Relaxed structures from a DFT study of an N dangling bond (backed by two Si) near the interface of Si3N4 on Si(001)

They can include metastable forms and reference structures, such as a clean host or a free molecule. Learned potentials proposed many of the starting structures, and made any amorphous part.

A reaction's end (H18N72Si163), relaxed in r2SCAN:
253
Lattice="11.5491 0 0 0 11.5491 0 0.5542 0.4135 28.1478" pbc="T T T"
N 6.864 3.531 0.029
Si 6.566 8.95 0.041
N 11.405 5.027 0.091
N 6.561 10.639 0.121
H 0.113 5.99 0.273
N 4.041 3.935 0.466
N 4.161 0.223 0.572
Si 9.718 0.458 0.798
Si 9.925 4.558 0.978
Si 9.721 8.469 0.971
Si 2.483 3.46 1.145
Si 5.644 3.799 1.214
Si 2.553 11.519 1.237
Si 2.817 7.725 1.326
Si 5.65 11.415 1.411
Si 5.214 7.834 1.543
Si 9.97 2.369 2.218
Si 2.128 5.664 2.344
Si 9.771 6.39 2.375
Si 5.887 5.809 2.508
Si 9.634 10.206 2.484
Si 5.995 1.917 2.577
Si 2.167 9.638 2.575
Si 2.269 1.805 2.705
Si 5.719 9.678 2.928
Si 8.038 2.162 3.726
Si 0.186 6.056 3.701
Si 0.203 2.148 3.789
Si 7.875 6.051 3.772
Si 0.102 9.883 3.767
Si 3.968 5.772 3.888
Si 7.827 9.849 3.953
Si 4.148 1.93 4.056
Si 3.843 9.735 4.22
Si 0.183 4.109 5.111
Si 7.93 4.08 5.117
Si 0.168 7.926 5.142
Si 0.166 0.223 5.195
Si 7.894 0.27 5.227
Si 7.854 7.887 5.242
Si 4.048 3.928 5.302
Si 3.951 7.7 5.319
Si 4.006 0.122 5.494
Si 9.829 4.06 6.518
Si 9.81 0.18 6.602
Si 2.063 4.032 6.564
Si 6.021 4.032 6.561
Si 2.022 7.847 6.614
Si 5.932 7.839 6.601
Si 9.81 7.86 6.554
Si 2.014 0.202 6.689
Si 6.013 0.186 6.686
Si 9.812 2.151 7.918
Si 9.813 5.95 7.938
Si 5.977 2.147 7.981
Si 2.039 2.154 7.987
Si 2.054 5.932 7.96
Si 5.968 5.932 7.96
Si 2.068 9.767 7.976
Si 5.972 9.756 7.976
Si 9.806 9.769 7.953
Si 4.008 2.155 9.296
Si 7.91 2.151 9.318
Si 7.887 5.949 9.314
Si 11.712 5.933 9.339
Si 4.008 5.957 9.287
Si 7.885 9.739 9.341
Si 4.019 9.775 9.307
Si 11.687 2.151 9.351
Si 11.716 9.746 9.353
Si 4.017 0.186 10.596
Si 7.891 0.184 10.604
Si 11.716 0.176 10.627
Si 3.998 4.071 10.682
Si 7.881 4.067 10.716
Si 11.716 4.062 10.744
Si 4.015 7.847 10.7
Si 7.872 7.819 10.741
Si 11.727 7.818 10.748
Si 5.95 0.223 11.923
Si 2.104 0.205 11.958
Si 5.914 4.085 12.044
Si 9.798 11.672 11.968
Si 2.111 4.08 12.098
Si 9.797 4.072 12.093
Si 2.119 7.832 12.123
Si 5.918 7.829 12.101
Si 9.796 7.784 12.11
Si 5.883 2.127 13.313
Si 9.807 2.059 13.268
Si 2.074 9.856 13.332
Si 5.976 9.87 13.278
Si 2.146 2.103 13.354
Si 9.796 9.758 13.356
Si 2.141 5.932 13.603
Si 5.882 5.913 13.561
Si 9.803 5.918 13.596
Si 7.854 2.019 14.529
Si 11.728 2.023 14.595
Si 4.047 10.021 14.574
Si 7.863 9.738 14.678
Si 11.708 9.779 14.716
Si 4.027 2.192 14.792
Si 7.811 5.846 14.921
Si 11.764 5.926 14.989
Si 4.027 5.927 15.117
Si 7.851 11.719 15.924
Si 4.122 8.221 15.977
Si 11.643 11.726 16.023
Si 4.015 0.28 16.128
Si 7.871 3.741 16.076
Si 11.722 3.791 16.098
Si 7.772 7.866 16.149
Si 11.841 7.979 16.248
Si 4 3.806 16.573
H 9.612 9.788 17.135
Si 9.684 0.679 17.287
Si 9.802 3.154 17.282
Si 9.742 8.299 17.31
Si 2.361 8.68 17.4
Si 6.032 11.7 17.39
Si 1.994 11.788 17.402
Si 5.91 8.53 17.469
Si 6.178 3.218 17.643
Si 1.814 3.31 17.733
N 6.077 10.133 18.185
N 2.112 10.248 18.263
N 1.632 1.641 18.483
N 6.286 1.55 18.455
N 2.774 7.436 18.554
N 5.662 7.377 18.746
H 6.387 6.667 18.807
N 9.815 3.999 18.871
N 6.659 4.337 18.943
N 1.346 4.528 18.94
H 11.588 7.182 18.908
H 6.811 10.096 18.904
N 4.027 5.101 19.437
Si 4.185 6.835 19.411
N 11.134 9.89 19.444
Si 9.93 11.156 19.404
Si 1.359 7.334 19.547
Si 9.825 8.713 19.616
Si 8.236 4.068 19.668
Si 11.341 4.25 19.757
Si 1.247 10.149 19.796
Si 0.788 1.368 20.051
N 8.751 10.077 20.124
N 10.675 0.87 20.229
Si 6.426 1.686 20.214
Si 5.38 4.303 20.188
Si 2.48 4.894 20.265
H 10.054 1.653 20.408
N 7.836 2.619 20.61
N 1.637 8.734 20.556
N 5.116 2.706 20.698
N 0.513 2.926 20.656
N 1.754 6.333 20.823
N 1.597 11.536 20.81
H 4.011 10.254 20.87
N 9.303 7.76 20.987
H 6.135 8.663 21.037
N 8.402 5.048 21.084
N 4.165 7.174 21.187
N 10.961 5.068 21.268
N 6.002 0.561 21.502
Si 2.588 7.727 21.535
H 6.528 5.795 21.605
Si 8.355 9.215 21.601
N 5.792 5.103 21.666
Si 9.604 6.149 21.682
N 6.629 9.216 21.737
N 3.101 4.374 21.813
N 3.997 10.395 21.882
Si 11.258 3.487 22.043
Si 8.309 3.587 21.991
Si 4.895 1.795 22.153
Si 4.295 5.704 22.214
Si 2.662 11.473 22.23
Si 5.71 10.571 22.29
N 3.181 1.575 22.361
N 9.794 2.775 22.378
H 11.603 8.765 22.49
Si 2.514 3.106 22.835
H 11.034 11.566 22.799
N 11.316 7.971 23.051
N 2.421 8.078 23.12
N 0.83 3.039 23.215
N 8.973 9.537 23.232
N 9.297 6.414 23.417
N 8 3.805 23.704
N 5.45 2.032 23.813
Si 9.826 8.082 23.831
N 2.108 10.838 23.808
N 10.901 11.52 23.809
N 8.231 0.941 23.854
Si 9.114 2.411 23.9
N 4.226 5.945 23.918
Si 1.113 7.429 23.936
N 6.061 10.821 24
N 1.365 5.786 24.09
H 4.446 7.921 24.24
Si 9.237 11.078 24.177
Si 2.678 9.247 24.321
Si 6.596 0.88 24.441
N 3.09 3.526 24.375
H 0.601 5.271 24.517
Si 8.397 5.323 24.476
Si 2.832 5.201 24.746
N 4.312 8.82 24.694
Si 11.992 2.741 24.838
Si 0.808 11.538 24.773
N 7.049 6.298 24.885
Si 5.502 5.637 25.019
N 10.285 2.508 25.07
Si 4.475 2.793 25.067
N 1.414 8.431 25.331
Si 5.568 9.768 25.286
N 1.301 1.484 25.532
N 10.105 8.394 25.555
N 5.246 4.136 25.792
N 11.952 4.082 25.901
N 8.818 10.835 25.854
N 9.119 4.881 26.01
N 11.896 10.713 26.147
N 6.585 1.007 26.185
Si 10.312 3.72 26.248
N 3.933 1.728 26.312
N 6.991 8.838 26.281
Si 11.671 9.034 26.264
Si 6.776 7.074 26.443
Si 8.828 9.223 26.354
N 2.82 5.336 26.486
N 4.758 10.577 26.52
N 5.2 6.516 26.57
Si 2.314 1.715 26.938
Si 5.044 0.632 26.999
H 4.046 10.035 26.993
Si 8.009 11.937 27.029
Si 4.448 5.06 27.071
Si 1.421 4.574 27.158
H 10.267 3.254 27.632
Si 8.589 5.082 27.679
N 7.798 6.582 27.689
Si 12.004 11.076 27.825
N 9.041 1.328 27.898
N 2.063 3.18 27.937
H 2.99 8.322 28.043
N 11.61 9.247 28.031
N 2.044 11.882 27.993
H 7.757 2.976 28.121
H 8.392 7.311 28.074
N 8.848 9.001 28.064

A reaction's end (H18N72Si163), relaxed in r2SCAN:
253
Lattice="11.5491 0 0 0 11.5491 0 0.5542 0.4135 28.1478" pbc="T T T"
N 6.864 3.53 0.029
Si 6.569 8.951 0.046
N 11.406 5.028 0.093
N 6.566 10.638 0.126
H 0.112 5.991 0.274
N 4.041 3.933 0.468
N 4.163 0.222 0.574
Si 9.722 0.458 0.799
Si 9.928 4.558 0.983
Si 9.724 8.469 0.968
Si 2.482 3.459 1.148
Si 5.645 3.798 1.217
Si 2.554 11.518 1.238
Si 2.817 7.725 1.326
Si 5.652 11.415 1.415
Si 5.214 7.833 1.545
Si 9.972 2.368 2.22
Si 2.128 5.664 2.345
Si 9.772 6.391 2.376
Si 5.888 5.808 2.51
Si 9.635 10.205 2.482
Si 5.996 1.917 2.58
Si 2.167 9.636 2.576
Si 2.269 1.803 2.706
Si 5.72 9.677 2.93
Si 8.04 2.161 3.727
Si 0.187 6.055 3.702
Si 0.204 2.147 3.791
Si 7.876 6.05 3.772
Si 0.102 9.883 3.767
Si 3.968 5.771 3.889
Si 7.829 9.848 3.953
Si 4.148 1.929 4.057
Si 3.843 9.733 4.221
Si 0.184 4.108 5.111
Si 7.931 4.078 5.117
Si 0.169 7.926 5.142
Si 0.166 0.222 5.196
Si 7.895 0.269 5.227
Si 7.855 7.886 5.242
Si 4.048 3.926 5.302
Si 3.951 7.699 5.319
Si 4.006 0.12 5.495
Si 9.829 4.058 6.518
Si 9.81 0.178 6.603
Si 2.063 4.03 6.563
Si 6.021 4.03 6.56
Si 2.022 7.846 6.614
Si 5.932 7.837 6.599
Si 9.811 7.858 6.554
Si 2.014 0.2 6.689
Si 6.014 0.184 6.686
Si 9.812 2.15 7.918
Si 9.814 5.948 7.937
Si 5.978 2.146 7.98
Si 2.038 2.152 7.986
Si 2.054 5.931 7.958
Si 5.969 5.93 7.958
Si 2.068 9.766 7.976
Si 5.973 9.754 7.974
Si 9.807 9.767 7.953
Si 7.91 2.149 9.318
Si 4.008 2.153 9.294
Si 7.887 5.946 9.312
Si 11.712 5.931 9.338
Si 4.008 5.955 9.282
Si 7.885 9.737 9.34
Si 4.02 9.772 9.305
Si 11.687 2.149 9.35
Si 11.717 9.744 9.354
Si 4.017 0.184 10.593
Si 7.892 0.181 10.603
Si 11.717 0.175 10.628
Si 3.998 4.07 10.678
Si 7.881 4.066 10.715
Si 11.716 4.06 10.743
Si 4.014 7.842 10.696
Si 7.872 7.816 10.739
Si 11.726 7.814 10.748
Si 5.95 0.221 11.92
Si 2.107 0.202 11.958
Si 5.912 4.085 12.04
Si 9.799 11.669 11.968
Si 2.113 4.079 12.097
Si 9.798 4.07 12.091
Si 2.12 7.828 12.12
Si 5.917 7.825 12.096
Si 9.795 7.781 12.109
Si 5.885 2.126 13.309
Si 9.811 2.058 13.266
Si 2.072 9.851 13.329
Si 5.973 9.866 13.271
Si 2.152 2.102 13.352
Si 9.796 9.755 13.355
Si 2.14 5.93 13.602
Si 5.881 5.911 13.558
Si 9.803 5.915 13.595
Si 7.856 2.018 14.524
Si 11.734 2.018 14.589
Si 4.045 10.018 14.569
Si 7.857 9.736 14.669
Si 11.708 9.775 14.716
Si 4.034 2.189 14.791
Si 7.809 5.841 14.919
Si 11.763 5.926 14.99
Si 4.028 5.929 15.115
Si 7.863 11.718 15.913
Si 4.112 8.224 15.98
Si 11.642 11.723 16.018
Si 4.003 0.273 16.125
Si 7.889 3.736 16.08
Si 11.735 3.788 16.088
Si 7.77 7.864 16.138
Si 11.837 7.978 16.253
Si 4.004 3.807 16.57
H 9.607 9.784 17.126
Si 9.69 0.648 17.297
Si 9.824 3.123 17.271
Si 9.732 8.298 17.309
Si 2.353 8.692 17.409
Si 6.03 11.685 17.359
Si 1.982 11.797 17.412
Si 5.91 8.527 17.457
Si 6.187 3.211 17.639
Si 1.823 3.3 17.729
N 6.088 10.129 18.171
N 2.099 10.255 18.274
N 6.264 1.533 18.45
N 1.635 1.654 18.477
N 2.781 7.436 18.551
N 5.663 7.384 18.746
N 9.848 4.01 18.853
N 1.367 4.54 18.921
H 6.423 6.721 18.863
H 11.596 7.153 18.899
H 6.843 10.098 18.869
N 6.703 4.292 18.979
N 4.054 5.098 19.444
Si 4.188 6.838 19.409
Si 9.971 11.183 19.431
Si 1.361 7.327 19.542
N 11.126 9.849 19.455
Si 8.3 4.097 19.631
Si 9.806 8.723 19.613
Si 11.373 4.251 19.755
Si 1.227 10.155 19.811
Si 0.684 1.37 20.034
N 10.617 0.965 20.123
N 8.753 10.095 20.139
Si 6.396 1.633 20.187
Si 5.416 4.338 20.205
Si 2.492 4.882 20.262
H 8.81 1.914 20.557
N 7.955 2.517 20.58
N 1.64 8.729 20.551
N 0.573 2.958 20.666
N 5.233 2.745 20.758
N 1.765 6.323 20.818
N 1.566 11.546 20.82
H 4.003 10.233 20.869
N 9.282 7.754 20.984
H 6.137 8.665 21.029
N 8.402 5.031 21.071
N 4.167 7.181 21.186
N 10.955 5.071 21.262
N 6.004 0.547 21.496
Si 2.586 7.726 21.528
H 6.503 5.896 21.608
Si 8.354 9.222 21.599
N 5.819 5.154 21.678
Si 9.614 6.161 21.68
N 6.625 9.206 21.743
N 3.13 4.374 21.811
N 3.991 10.397 21.878
Si 11.27 3.48 22.03
Si 8.332 3.636 22.034
Si 4.919 1.796 22.175
Si 4.297 5.718 22.218
Si 2.652 11.484 22.209
N 3.205 1.582 22.343
Si 5.699 10.554 22.292
N 9.791 2.8 22.39
H 11.595 8.738 22.46
Si 2.521 3.106 22.824
H 11.034 11.579 22.794
N 11.311 7.957 23.043
N 2.419 8.08 23.115
N 0.834 3.039 23.217
N 8.971 9.535 23.234
N 9.288 6.41 23.414
N 7.989 3.808 23.721
N 5.463 2.03 23.825
Si 9.824 8.082 23.828
N 2.111 10.848 23.801
N 10.901 11.528 23.805
N 8.232 0.94 23.85
Si 9.117 2.406 23.91
N 4.227 5.949 23.923
Si 1.113 7.429 23.931
N 6.06 10.819 23.999
N 1.369 5.785 24.087
H 4.438 7.92 24.247
Si 9.243 11.075 24.175
Si 2.675 9.255 24.31
N 3.095 3.524 24.369
Si 6.601 0.872 24.451
H 0.603 5.27 24.51
Si 8.396 5.334 24.491
Si 2.833 5.198 24.745
N 4.308 8.824 24.691
Si 11.997 2.744 24.84
Si 0.81 11.541 24.768
N 7.048 6.304 24.893
Si 5.5 5.643 25.025
N 10.287 2.511 25.075
Si 4.476 2.795 25.072
N 1.411 8.436 25.322
Si 5.565 9.766 25.287
N 1.303 1.486 25.533
N 10.105 8.392 25.552
N 5.247 4.139 25.794
N 11.955 4.085 25.901
N 8.819 10.835 25.853
N 9.122 4.885 26.015
N 11.895 10.715 26.142
N 6.589 1.003 26.191
N 3.936 1.729 26.315
Si 10.316 3.724 26.253
N 6.99 8.839 26.283
Si 11.671 9.037 26.26
Si 8.827 9.222 26.353
N 2.82 5.334 26.486
Si 6.773 7.077 26.453
N 4.758 10.577 26.523
N 5.198 6.519 26.577
Si 2.315 1.715 26.94
Si 5.046 0.631 27.003
H 4.04 10.04 26.988
Si 8.014 11.934 27.034
Si 4.447 5.061 27.075
Si 1.423 4.574 27.161
H 10.269 3.255 27.635
Si 8.59 5.082 27.687
N 7.799 6.583 27.694
Si 12.006 11.076 27.821
N 9.046 1.329 27.898
N 2.063 3.179 27.938
H 2.99 8.322 28.043
N 11.611 9.248 28.026
N 2.047 11.88 27.992
H 7.758 2.976 28.123
H 8.392 7.312 28.08
N 8.851 9.001 28.062

A reaction's end (H18N72Si163), relaxed in HSE06:
253
Lattice="11.5491 0 0 0 11.5491 0 0.5542 0.4135 28.1478" pbc="T T T"
N 6.872 3.53 0.036
Si 6.558 8.942 0.029
N 11.415 5.007 0.11
N 6.549 10.629 0.118
H 0.097 5.98 0.261
N 4.047 3.941 0.468
N 4.156 0.22 0.572
Si 9.71 0.451 0.801
Si 9.927 4.549 0.981
Si 9.717 8.472 0.962
Si 2.493 3.461 1.145
Si 5.648 3.8 1.215
Si 2.55 11.519 1.236
Si 2.823 7.723 1.348
Si 5.643 11.407 1.409
Si 5.217 7.831 1.555
Si 9.965 2.363 2.218
Si 2.132 5.658 2.348
Si 9.775 6.388 2.371
Si 5.891 5.806 2.512
Si 9.634 10.202 2.483
Si 5.991 1.913 2.575
Si 2.172 9.641 2.584
Si 2.271 1.805 2.705
Si 5.719 9.677 2.933
Si 8.035 2.158 3.726
Si 0.188 6.053 3.701
Si 0.202 2.147 3.788
Si 7.88 6.05 3.773
Si 0.103 9.882 3.769
Si 3.971 5.771 3.889
Si 7.829 9.848 3.955
Si 4.148 1.929 4.058
Si 3.845 9.738 4.227
Si 0.182 4.108 5.111
Si 7.931 4.077 5.117
Si 0.17 7.924 5.142
Si 0.166 0.223 5.195
Si 7.896 0.269 5.228
Si 7.856 7.886 5.242
Si 4.049 3.927 5.304
Si 3.952 7.699 5.318
Si 4.007 0.124 5.5
Si 9.828 4.058 6.519
Si 9.811 0.179 6.603
Si 2.063 4.031 6.564
Si 6.022 4.031 6.562
Si 2.023 7.847 6.614
Si 5.932 7.838 6.6
Si 9.812 7.859 6.554
Si 2.013 0.203 6.691
Si 6.016 0.186 6.689
Si 9.812 2.151 7.919
Si 9.813 5.949 7.938
Si 5.979 2.148 7.983
Si 2.038 2.155 7.988
Si 2.054 5.932 7.96
Si 5.969 5.932 7.96
Si 2.068 9.767 7.976
Si 5.973 9.755 7.976
Si 9.807 9.768 7.953
Si 4.008 2.156 9.296
Si 7.91 2.151 9.32
Si 7.888 5.949 9.314
Si 11.711 5.933 9.339
Si 4.009 5.957 9.286
Si 7.885 9.739 9.342
Si 4.02 9.774 9.307
Si 11.686 2.152 9.352
Si 11.717 9.745 9.354
Si 4.017 0.186 10.595
Si 7.891 0.184 10.604
Si 11.715 0.176 10.627
Si 3.999 4.072 10.682
Si 7.881 4.067 10.718
Si 11.715 4.062 10.745
Si 4.015 7.846 10.7
Si 7.872 7.819 10.742
Si 11.727 7.818 10.749
Si 5.95 0.223 11.923
Si 2.104 0.205 11.957
Si 5.915 4.086 12.045
Si 9.798 11.673 11.968
Si 2.111 4.08 12.098
Si 9.797 4.074 12.094
Si 2.12 7.831 12.123
Si 5.917 7.828 12.103
Si 9.796 7.785 12.111
Si 5.883 2.126 13.314
Si 9.807 2.061 13.268
Si 2.073 9.857 13.33
Si 5.977 9.871 13.279
Si 2.146 2.103 13.353
Si 9.795 9.76 13.356
Si 2.141 5.931 13.603
Si 5.882 5.913 13.563
Si 9.802 5.92 13.597
Si 7.855 2.022 14.53
Si 11.728 2.025 14.594
Si 4.046 10.021 14.572
Si 7.863 9.741 14.682
Si 11.708 9.78 14.714
Si 4.026 2.191 14.79
Si 7.812 5.847 14.925
Si 11.763 5.926 14.989
Si 4.026 5.921 15.116
Si 7.852 11.725 15.926
Si 4.12 8.219 15.973
Si 11.646 11.727 16.019
Si 4.016 0.279 16.128
Si 7.869 3.74 16.081
Si 11.721 3.791 16.099
Si 7.774 7.871 16.151
Si 11.841 7.982 16.246
Si 3.998 3.801 16.572
H 9.621 9.809 17.125
Si 9.69 0.68 17.281
Si 9.801 3.151 17.284
Si 9.746 8.318 17.307
Si 2.358 8.683 17.396
Si 6.032 11.704 17.39
Si 1.994 11.789 17.399
Si 5.905 8.532 17.464
Si 6.175 3.212 17.649
Si 1.812 3.307 17.733
N 6.083 10.134 18.174
N 2.113 10.248 18.255
N 1.632 1.641 18.477
N 6.282 1.552 18.459
N 2.771 7.435 18.546
N 5.649 7.379 18.737
H 6.374 6.672 18.802
N 9.812 3.993 18.871
N 6.656 4.332 18.944
N 1.344 4.522 18.941
H 11.588 7.194 18.888
H 6.816 10.095 18.89
N 4.024 5.099 19.433
Si 4.177 6.833 19.409
N 11.144 9.886 19.435
Si 9.943 11.151 19.395
Si 1.359 7.336 19.537
Si 9.835 8.714 19.616
Si 8.234 4.066 19.67
Si 11.338 4.243 19.757
Si 1.255 10.15 19.789
Si 0.795 1.365 20.044
N 8.768 10.075 20.121
N 10.686 0.866 20.216
Si 6.423 1.696 20.218
Si 5.377 4.303 20.189
Si 2.478 4.896 20.262
H 10.067 1.643 20.415
N 1.641 8.732 20.547
N 7.832 2.626 20.615
N 5.113 2.709 20.704
N 0.514 2.922 20.655
N 1.748 6.333 20.814
N 1.607 11.536 20.802
H 4.011 10.25 20.883
N 9.31 7.763 20.988
H 6.145 8.676 21.041
N 8.403 5.051 21.083
N 4.158 7.17 21.182
N 10.957 5.061 21.267
N 6.003 0.572 21.507
Si 2.582 7.721 21.529
H 6.529 5.79 21.601
Si 8.367 9.221 21.599
N 5.788 5.106 21.661
Si 9.605 6.151 21.684
N 6.641 9.236 21.731
N 3.099 4.377 21.809
N 4.004 10.406 21.89
Si 11.257 3.484 22.041
Si 8.315 3.591 21.991
Si 4.895 1.797 22.159
Si 4.29 5.702 22.207
Si 2.664 11.479 22.228
Si 5.716 10.582 22.292
N 3.181 1.579 22.36
N 9.794 2.769 22.374
H 11.605 8.738 22.477
Si 2.513 3.11 22.831
H 11.026 11.578 22.808
N 11.315 7.955 23.049
N 2.416 8.08 23.115
N 0.831 3.048 23.214
N 8.982 9.543 23.228
N 9.288 6.42 23.416
N 8.011 3.808 23.701
N 5.448 2.029 23.818
Si 9.825 8.085 23.825
N 2.099 10.845 23.799
N 10.895 11.532 23.816
N 8.232 0.945 23.866
Si 9.12 2.413 23.899
N 4.227 5.943 23.914
Si 1.114 7.428 23.938
N 6.067 10.821 24.003
N 1.372 5.788 24.105
H 4.43 7.928 24.248
Si 9.236 11.08 24.183
Si 2.669 9.256 24.31
Si 6.596 0.879 24.447
N 3.088 3.522 24.374
H 0.615 5.274 24.543
Si 8.4 5.324 24.477
Si 2.84 5.196 24.749
N 4.302 8.832 24.69
Si 12 2.75 24.838
Si 0.805 11.546 24.772
N 7.048 6.288 24.891
Si 5.497 5.634 25.018
N 10.293 2.523 25.064
Si 4.471 2.787 25.069
N 1.407 8.444 25.32
Si 5.565 9.769 25.285
N 1.303 1.488 25.533
N 10.102 8.402 25.548
N 5.236 4.134 25.789
N 11.958 4.085 25.906
N 8.809 10.833 25.855
N 9.124 4.888 26.011
N 11.894 10.721 26.144
N 6.581 1.003 26.189
Si 10.316 3.727 26.249
N 3.932 1.72 26.313
N 6.987 8.833 26.28
Si 11.663 9.046 26.253
Si 6.774 7.067 26.443
Si 8.822 9.222 26.351
N 2.822 5.332 26.49
N 4.762 10.57 26.526
N 5.198 6.511 26.565
Si 2.316 1.712 26.941
Si 5.045 0.625 27.001
H 4.041 10.033 26.984
Si 8.002 11.931 27.034
Si 4.447 5.056 27.071
Si 1.429 4.566 27.165
H 10.255 3.244 27.63
Si 8.59 5.082 27.679
N 7.793 6.58 27.693
Si 11.997 11.078 27.823
N 9.031 1.317 27.908
N 2.075 3.176 27.94
N 11.599 9.256 28.019
N 2.036 11.883 27.998
H 7.764 2.977 28.13
H 8.387 7.312 28.069
H 2.997 8.321 28.067
N 8.841 8.996 28.059
